Relaxed surfaces of HfK2Si3O9 (P63/m)

Miller indices refer to the conventional cell with roughly a = 6.9 Å, c = 10.2 Å. A slab's termination, or an adsorbate's site, needn't be the most stable one. Unless it was free, the lattice is the bulk crystal's, which may come from another functional.

A (10-12) slab (6 Hf, 12 K, 54 O and 18 Si atoms), relaxed in r2SCAN with the first 40 atoms held:
90
Lattice="6.9134 0 0 0 15.7283 0 0 0 29.1541" pbc="T T F"
Si 4.683 8.833 12.153
O 3.044 8.668 12.293
K 3.457 5.454 12.414
O 2.521 14.163 12.517
O 0.762 6.222 12.583
O 2.695 2.444 12.689
O 0.936 10.231 12.755
K 0 3.211 12.859
O 0.412 15.726 12.98
Si 5.687 15.561 13.12
O 5.215 9.227 13.61
Si 1.696 14.942 13.647
O 5.155 1.209 13.741
K 3.457 11.799 13.708
Si 0.47 6.51 14.13
O 5.438 14.323 14.174
O 5.85 6.056 14.517
O 6.152 11.843 14.493
O 2.521 0.205 14.596
Hf 3.457 2.054 14.577
O 4.393 3.903 14.558
Hf 0 9.918 14.577
O 1.063 13.78 14.637
O 0.762 7.992 14.662
O 1.476 5.512 14.98
Si 6.444 13.325 15.024
O 1.759 2.898 15.413
K 3.457 8.037 15.446
Si 5.218 4.893 15.507
O 1.698 10.609 15.544
Si 1.226 4.274 16.034
O 6.501 4.11 16.174
K 0 0.896 16.296
O 5.977 9.604 16.399
O 4.219 1.663 16.465
O 4.393 5.673 16.637
O 6.152 13.614 16.571
K 3.457 14.382 16.74
O 3.869 11.167 16.862
Si 2.231 11.003 17.001
K 0.1 3.156 6.572
O 2.096 3.967 7.652
O 5.805 3.567 8.56
O 4.068 10.36 8.71
K 3.187 7.785 8.827
Si 2.185 4.408 9.136
O 3.695 4.943 9.616
O 1.306 5.75 9.561
Si 5.035 3.978 9.836
Si 3.809 10.991 10.099
O 1.9 3.208 10.305
O 3.929 12.677 10.302
O 2.805 0.638 10.619
O 0.965 8.397 10.701
O 2.287 10.71 10.706
O 4.469 2.692 10.752
Hf 0.022 6.548 10.812
Hf 3.522 14.558 10.901
O 5.856 4.869 10.957
Si 2.949 2.233 11.086
O 5.219 7.571 11.35
O 4.787 10.302 11.306
K 6.76 12.096 11.254
Si 1.756 9.448 11.612
O 5.199 15.038 11.671
O 1.714 4.797 17.483
Si 5.157 10.388 17.542
O 2.126 9.533 17.848
O 1.695 12.264 17.804
K 0.153 7.74 17.9
Si 3.965 1.874 18.068
O 1.057 14.967 18.197
Hf 3.391 5.278 18.253
Hf 6.892 13.288 18.342
O 2.445 1.415 18.402
O 4.626 9.125 18.448
O 4.109 3.469 18.535
O 5.949 11.439 18.453
O 5.014 0.9 18.849
O 2.984 7.158 18.852
Si 3.105 8.845 19.055
Si 1.878 0.13 19.318
O 3.218 14.893 19.538
O 5.608 14.085 19.593
Si 4.729 15.428 20.018
K 3.726 12.05 20.327
O 2.845 9.475 20.445
O 1.109 0.541 20.594
O 4.817 0.14 21.502
K 6.814 0.951 22.583

A (10-12) slab (10 Hf, 20 K, 90 O and 30 Si atoms), relaxed in r2SCAN with the first 40 atoms held:
150
Lattice="6.9134 0 0 0 15.7283 0 0 0 36.9179" pbc="T T F"
Si 1.226 4.274 16.034
O 6.501 4.11 16.174
K 0 0.896 16.296
O 5.977 9.604 16.399
O 4.219 1.663 16.465
O 4.393 5.673 16.637
O 6.152 13.614 16.571
K 3.457 14.382 16.74
O 3.869 11.167 16.862
Si 2.231 11.003 17.001
O 1.759 4.668 17.492
Si 5.152 10.384 17.529
K 0 7.24 17.589
O 1.698 12.379 17.623
Si 3.926 1.952 18.012
O 1.981 9.765 18.056
O 2.393 1.498 18.399
O 2.695 7.285 18.374
O 0.936 15.073 18.44
O 4.219 3.434 18.543
Hf 3.457 5.36 18.459
O 4.52 9.221 18.519
O 5.977 11.375 18.478
Hf 0 13.224 18.459
O 4.932 0.954 18.862
Si 2.987 8.767 18.906
K 0 3.479 19.328
O 5.215 14.068 19.295
Si 1.761 0.335 19.389
O 5.155 6.051 19.426
Si 4.683 15.444 19.916
O 3.044 15.28 20.056
K 3.457 12.066 20.177
O 2.521 5.046 20.281
O 0.762 12.834 20.347
O 0.936 1.115 20.518
O 2.695 9.056 20.453
K 0 9.823 20.622
O 0.412 6.609 20.743
Si 5.687 6.445 20.883
K 0.074 3.28 6.597
O 2.058 4.129 7.668
O 5.869 3.725 8.638
K 3.244 7.881 8.816
O 3.909 10.434 8.794
Si 2.169 4.54 9.159
O 3.688 5.092 9.592
O 1.298 5.853 9.662
Si 5.049 4.194 9.859
Si 3.721 11.243 10.097
O 3.869 12.91 10.126
O 1.951 3.296 10.307
O 2.961 0.751 10.462
O 1.098 8.558 10.541
O 4.515 2.914 10.824
O 2.237 11.012 10.838
Hf 0.077 6.779 10.888
Hf 3.59 14.687 10.949
Si 3.023 2.304 11.041
O 5.82 5.145 10.97
O 5.328 7.983 11.175
O 4.77 10.704 11.341
Si 1.761 9.601 11.547
K 6.835 12.365 11.513
O 5.314 15.045 11.723
Si 4.707 9.191 12.031
O 3.095 8.885 12.19
K 3.544 5.637 12.346
K 6.888 3.048 12.374
O 2.536 14.228 12.519
O 2.686 2.296 12.634
O 0.86 6.448 12.663
O 0.848 10.133 12.758
O 0.476 0.051 13.087
Si 5.774 15.584 13.19
O 5.222 9.277 13.562
O 5.15 1.218 13.695
Si 1.723 14.961 13.734
K 3.437 11.667 13.772
Si 0.489 6.552 14.225
O 5.478 14.352 14.217
Hf 3.445 2.091 14.54
O 5.864 6.056 14.507
O 6.145 11.849 14.484
O 4.373 3.917 14.553
Hf 6.902 9.908 14.582
O 1.097 13.739 14.631
O 2.598 0.162 14.671
O 0.752 8 14.838
O 1.495 5.511 14.989
Si 6.463 13.31 15.036
O 1.766 2.897 15.415
K 3.501 8.037 15.424
Si 5.219 4.89 15.503
O 1.692 10.635 15.539
O 5.221 0.084 21.379
Si 1.694 5.829 21.415
K 3.412 2.682 21.493
O 5.147 7.822 21.503
O 5.418 5.208 21.929
Si 0.451 13.138 21.881
O 6.162 2.719 22.079
O 4.316 10.557 22.247
Hf 0.012 0.811 22.336
O 5.817 12.708 22.287
O 1.049 4.663 22.411
O 2.54 6.802 22.365
Hf 3.469 8.628 22.378
O 0.768 14.598 22.433
Si 6.425 4.167 22.693
O 1.436 12.095 22.701
K 3.476 14.78 23.146
O 1.764 9.501 23.223
Si 5.19 11.486 23.184
O 1.691 1.442 23.356
Si 1.139 10.863 23.728
O 6.437 10.668 23.831
O 6.066 0.586 24.16
O 6.054 4.271 24.255
O 4.227 8.423 24.284
O 4.378 12.22 24.399
K 0.026 7.671 24.544
K 3.369 5.082 24.572
O 3.818 1.834 24.728
Si 2.206 1.528 24.887
O 1.6 11.402 25.194
Si 5.152 1.118 25.371
K 0.078 14.083 25.405
O 2.143 0.015 25.577
O 1.586 2.736 25.743
O 1.093 5.574 25.948
Si 3.89 8.415 25.877
Hf 6.837 3.94 26.03
Hf 3.323 11.761 25.969
O 2.399 7.805 26.094
O 4.676 15.435 26.08
O 5.816 2.161 26.377
O 3.953 9.968 26.456
O 4.963 7.423 26.611
O 3.044 13.537 26.792
Si 3.192 15.205 26.821
Si 1.865 6.525 27.059
O 5.615 4.866 27.256
O 3.226 5.627 27.326
Si 4.745 6.179 27.759
O 3.005 0.286 28.124
K 3.669 2.838 28.101
O 1.045 6.994 28.28
O 4.856 6.59 29.25
K 6.839 7.439 30.321

A (10-11) slab (8 Hf, 16 K, 72 O and 24 Si atoms), relaxed in r2SCAN with the first 42 atoms held:
120
Lattice="12.3203 0 0 -3.8794 13.2715 0 0 0 25.8862" pbc="T T F"
O 0.314 2.718 11.119
O 3.794 6.248 11.116
O -1.626 9.353 11.119
O 1.855 12.884 11.116
O 11.663 0.237 11.195
O 9.723 6.873 11.195
K 2.742 0.802 11.504
K 0.802 7.437 11.504
O 4.16 3.709 11.732
O 2.22 10.345 11.732
O 1.846 4.935 12.231
Si 3.439 5.096 12.246
O -0.093 11.571 12.231
Si 1.5 11.732 12.246
O 8.896 1.807 12.273
O -1.067 5.059 12.257
O 6.956 8.442 12.273
O -3.006 11.694 12.257
K 6.963 5.637 12.365
K 5.023 12.272 12.365
Hf 0.341 3.701 12.943
Hf -1.599 10.337 12.943
K 6.04 1.765 13.521
K 4.1 8.401 13.521
O 1.749 2.343 13.629
Si 9.563 2.306 13.64
O 4.107 5.596 13.614
Si 7.623 8.942 13.64
O -0.191 8.979 13.629
O 2.167 12.231 13.614
O 11.156 2.467 13.655
O 9.216 9.103 13.655
O 8.843 3.693 14.154
O 6.903 10.328 14.154
K 10.26 6.601 14.382
K 8.32 13.236 14.382
O 3.279 0.529 14.691
O 1.339 7.165 14.691
O 9.208 1.154 14.77
O 0.368 4.684 14.767
O 7.268 7.79 14.77
O -1.571 11.32 14.767
O 0.017 6.245 7.318
K 4.029 8.281 7.571
O -1.217 13.226 7.904
Hf 5.674 1.958 8.005
O 3.752 5.726 8.449
O 5.921 9.9 8.425
O 5.89 0.135 8.49
O 7.313 2.595 8.502
Si -0.875 6.522 8.517
K 5.919 12.302 8.552
Si -2.506 13.233 8.725
O 0.464 1.244 8.989
K 1.657 4.447 9.006
O -1.507 7.897 8.999
K 0.052 10.375 9.194
O 4.565 2.517 9.449
O 3.117 11.269 9.448
O -1.079 5.391 9.636
O 5.616 7.369 9.563
O 2.253 8.793 9.608
O -2.98 12.026 9.645
O 10.361 2.005 9.701
Si 4.652 6.113 9.688
O 8.42 8.74 9.732
Si 2.824 12.807 9.797
O 8.037 0.374 10.04
O 5.737 4.865 9.995
Hf 6.398 9.152 10.088
Si 11.775 1.628 10.323
Si 9.784 8.281 10.331
Hf 8.46 2.404 10.393
Si 3.099 9.867 10.396
Si 5.291 3.463 10.61
O 9.077 4.317 10.777
O 7.047 11.095 10.801
Si 10.278 5.342 11.018
O 4.555 9.638 11.01
Si 8.33 11.956 11.027
O 6.567 2.71 11.193
O 4.496 11.328 14.693
Si 2.733 2.082 14.859
O 6.507 4.4 14.876
Si 0.784 8.696 14.868
O 4.016 2.943 15.085
O 1.986 9.721 15.109
Si 5.771 10.575 15.276
Si 7.963 4.17 15.49
Hf 2.603 11.634 15.493
Si 1.279 5.757 15.555
Si -0.712 12.409 15.563
O 6.905 0.392 15.846
Hf 4.664 4.885 15.798
O 5.326 9.173 15.891
Si 8.239 1.231 16.089
O 1.722 2.011 16.241
O 2.643 5.298 16.155
Si 6.41 7.925 16.199
O 0.701 12.033 16.185
O 8.81 5.245 16.278
O 5.447 6.669 16.323
O -0.179 8.646 16.251
O 7.946 2.769 16.439
O 6.497 11.521 16.438
K 11.01 3.663 16.692
O 0.25 6.14 16.888
K 9.406 9.591 16.88
O -1.722 12.794 16.898
Si 1.249 0.805 17.162
K 5.144 1.736 17.335
O 9.052 0.631 17.397
Si -0.383 7.516 17.369
O 7.31 8.312 17.437
O 3.75 11.443 17.384
O 5.142 4.138 17.462
Hf 5.388 12.08 17.881
O -0.041 0.812 17.982
K 7.033 5.757 18.315
O -1.275 7.793 18.569

A (11-21) slab (8 Hf, 16 K, 72 O and 24 Si atoms), relaxed in r2SCAN with the first 49 atoms held:
120
Lattice="11.9744 0 0 5.9872 10.7676 0 0 0 28.476" pbc="T T F"
O 9.603 6.607 12.112
O 4.567 5.141 12.184
O 10.454 10.535 12.155
Si 3.683 1.154 12.317
O 7.508 5.085 12.349
Si 11.229 6.527 12.348
O 11.874 7.991 12.282
O 13.395 10.479 12.32
K 9.979 3.191 12.512
Hf 5.987 3.719 12.691
K 13.97 4.247 12.87
Si 0.746 0.911 13.033
O 4.466 2.353 13.032
Si 8.292 6.284 13.064
O 4.567 7.727 13.061
O 6.088 10.215 13.1
O 7.407 2.297 13.197
O 7.508 7.671 13.226
O 2.372 0.831 13.27
Si 7.546 0.739 13.54
O 11.445 6.001 13.9
O 12.075 2.033 13.976
O 9.073 0.536 14.139
K 13.97 8.02 14.149
Hf 5.987 8.548 14.328
O 8.889 5.792 14.516
K 9.979 9.076 14.507
O 5.887 4.296 14.679
O 6.517 0.327 14.755
Si 10.416 5.589 15.115
O 3.616 5.498 15.385
O 16.441 9.425 15.429
O 10.554 4.032 15.458
Si 9.67 0.044 15.591
O 13.495 3.976 15.623
Si 5.241 5.418 15.622
O 5.887 6.882 15.555
O 7.407 9.369 15.594
K 3.991 2.081 15.785
Hf 11.974 2.61 15.964
K 7.983 3.138 16.143
O 10.454 1.243 16.306
Si 14.279 5.175 16.338
O 10.554 6.618 16.335
Si 12.72 10.569 16.307
O 12.075 9.105 16.373
O 1.42 1.188 16.471
O 13.495 6.562 16.5
O 14.346 10.489 16.543
K 5.411 0.221 7.04
O 11.704 8.547 7.251
O 5.824 2.464 8.147
O 5.674 6.294 8.196
Hf 11.574 0.111 8.46
Si 11.482 8.027 8.69
O 5.802 8.992 8.673
Si 9.745 2.15 8.837
K 4.085 4.188 8.801
O 11.066 6.451 8.872
O 15.495 7.875 8.889
O 1.295 0.798 9.031
Si 5.13 7.499 9.004
O 13.779 5.824 9.07
O 10.546 3.512 9.207
O 8.222 2.338 9.284
K 7.678 5.118 9.387
Si 6.546 2.084 9.494
Hf 12.042 4.875 9.534
O 10.37 0.831 9.742
Si 14.258 7.213 9.701
O 12.977 8.239 9.691
O 10.577 8.925 9.722
O 13.396 3.328 9.773
O 6.37 0.507 9.876
Si 1.602 1.837 10.272
O 5.394 7.281 10.635
O 6.172 3.089 10.723
O 3.101 1.582 10.835
K 8.187 8.921 10.889
Hf 11.922 9.737 11.056
O 14.828 6.98 11.24
O 11.856 5.333 11.436
O 12.546 1.481 11.484
K 15.864 9.92 11.685
Si 4.409 6.707 11.832
Si 7.561 10.389 16.828
O 5.46 4.88 17.15
O 6.129 0.991 17.249
O 9.116 10.108 17.411
K 7.759 7.062 17.518
Hf 12.004 7.352 17.58
O 2.94 4.544 17.72
O 11.866 3.302 17.913
O 6.558 9.892 18.012
O 8.275 4.699 18.15
K 16 8.25 18.166
Si 4.449 4.691 18.443
O 11.523 5.821 18.764
O 13.319 8.195 18.926
O 4.86 3.211 19.018
O 10.899 8.86 19.049
Si 9.627 9.916 18.977
Hf 5.937 1.505 19.152
Si 8.677 3.701 19.237
Si 11.622 4.256 19.202
K 2.171 2.342 19.395
O 4.378 5.907 19.437
O 4.178 0.572 19.497
O 7.753 2.485 19.66
Si 6.752 9.88 19.672
O 8.338 9.348 19.786
O 10.135 3.693 19.861
O 12.781 10.631 19.925
Si 12.4 9.051 19.977
O 0.556 0.556 20.307
O 5.594 8.963 20.266
O 12.694 4.136 20.364
K 10.001 0.772 20.725
K 14.047 6.284 20.946
O 12.386 8.388 21.398

A (20-21) slab (8 Hf, 16 K, 72 O and 24 Si atoms), relaxed in r2SCAN with the first 49 atoms held:
120
Lattice="6.9134 0 0 3.4567 21.256 0 0 0 26.8143" pbc="T T F"
O 5.155 4.314 11.204
Si 5.218 10.984 11.432
K 3.457 19.542 11.409
O 4.52 16.254 11.58
O 4.219 1.641 11.899
O 4.393 12.255 11.95
K 6.913 14.088 11.888
O 7.326 5.503 12
O 5.155 6.934 11.973
Si 5.687 5.442 12.207
Hf 3.457 8.098 12.21
Si 8.14 10.755 12.212
Si 2.987 16.086 12.153
Si 3.926 0.111 12.267
O 1.759 9.263 12.447
O 6.501 10.694 12.42
K 6.913 2.109 12.532
O 2.521 3.942 12.47
O 2.695 14.555 12.52
O 5.85 21.199 12.84
Si 1.696 5.213 12.988
K 6.913 17.91 13.01
O 2.521 6.562 13.239
O 8.672 11.883 13.216
O 9.608 17.175 13.289
O 8.389 20.997 13.525
Hf 3.457 12.991 13.646
O 5.438 4.984 13.767
O 4.219 8.806 14.003
O 5.155 14.099 14.076
O 4.393 19.419 14.053
K 6.913 8.071 14.282
Si 5.218 20.768 14.305
O 1.063 4.783 14.453
O 0.936 0.783 14.822
K 3.457 2.617 14.761
O 4.219 11.426 14.772
O 5.155 16.719 14.845
O 7.326 15.288 14.873
Si 6.444 4.615 15.025
Si 3.926 9.895 15.139
Si 5.687 15.227 15.08
Hf 3.457 17.883 15.082
Si 8.14 20.539 15.085
O 2.521 13.727 15.342
O 8.672 19.048 15.319
O 6.501 20.479 15.292
O 6.152 3.084 15.393
K 6.913 11.894 15.404
K 2.151 8.594 7.186
O 6.998 1.319 8.137
O 3.832 6.818 8.194
O 7.511 10.297 8.24
Hf 7.087 14.666 8.205
O 8.712 15.634 8.355
O 1.194 6.572 8.473
O 8.148 21.069 8.536
O 7.595 12.943 8.744
O 8.301 18.205 8.862
Si 5.579 1.077 9.011
K 6.952 4.255 8.982
O 3.814 17.103 9.14
O 4.747 2.403 9.234
Si 2.635 6.336 9.173
O 5.297 20.715 9.237
Si 7.316 11.36 9.348
Si 9.12 16.929 9.3
Si 1.043 0.863 9.424
K 5.977 7.894 9.439
O 5.833 15.459 9.433
Hf 7.019 19.717 9.419
O 2.746 4.752 9.614
K 3.316 13.082 9.836
O 5.812 11.55 9.975
O 1.883 2.021 10.105
Si 5.07 16.768 10.119
O 6.553 0.579 10.325
O 5.967 18.055 10.289
O 2.758 7.299 10.483
O 8.331 11.341 10.65
Hf 3.481 3.274 10.685
O 8.89 16.478 10.863
O 4.397 9.654 11.167
O 7.64 20.171 11.201
O 2.416 9.58 15.725
K 3.47 6.687 15.835
Si 8.591 14.972 15.899
O 5.285 0.346 16.106
O 6.218 5.756 16.133
O 9.437 16.347 16.064
O 5.002 9.464 16.32
Hf 6.898 1.582 16.572
O 5.432 14.753 16.613
O 3.801 4.181 16.921
O 4.025 18.685 16.956
K 6.893 18.136 17.133
O 1.676 2.575 17.221
O 8.078 7.831 17.259
Si 1.848 9.317 17.279
O 7.929 14.608 17.366
O 7.819 10.554 17.605
Si 10.132 19.856 17.686
O 4.048 21.214 17.747
Si 2.449 3.837 17.882
Hf 6.818 6.365 17.896
Si 4.855 9.201 17.949
O 5.564 2.341 17.997
Si 6.383 14.834 17.992
Si 4.783 3.724 18.235
O 1.553 5.119 18.151
O 5.406 7.699 18.219
O 3.214 9.218 18.196
K 3.548 0.407 18.319
O 8.804 19.6 18.435
K 3.558 16.278 18.574
O 6.219 16.291 18.625
K 3.722 12.219 18.691
O 5.658 4.911 18.812
O 5.492 10.36 18.827
O 5.823 13.746 18.998
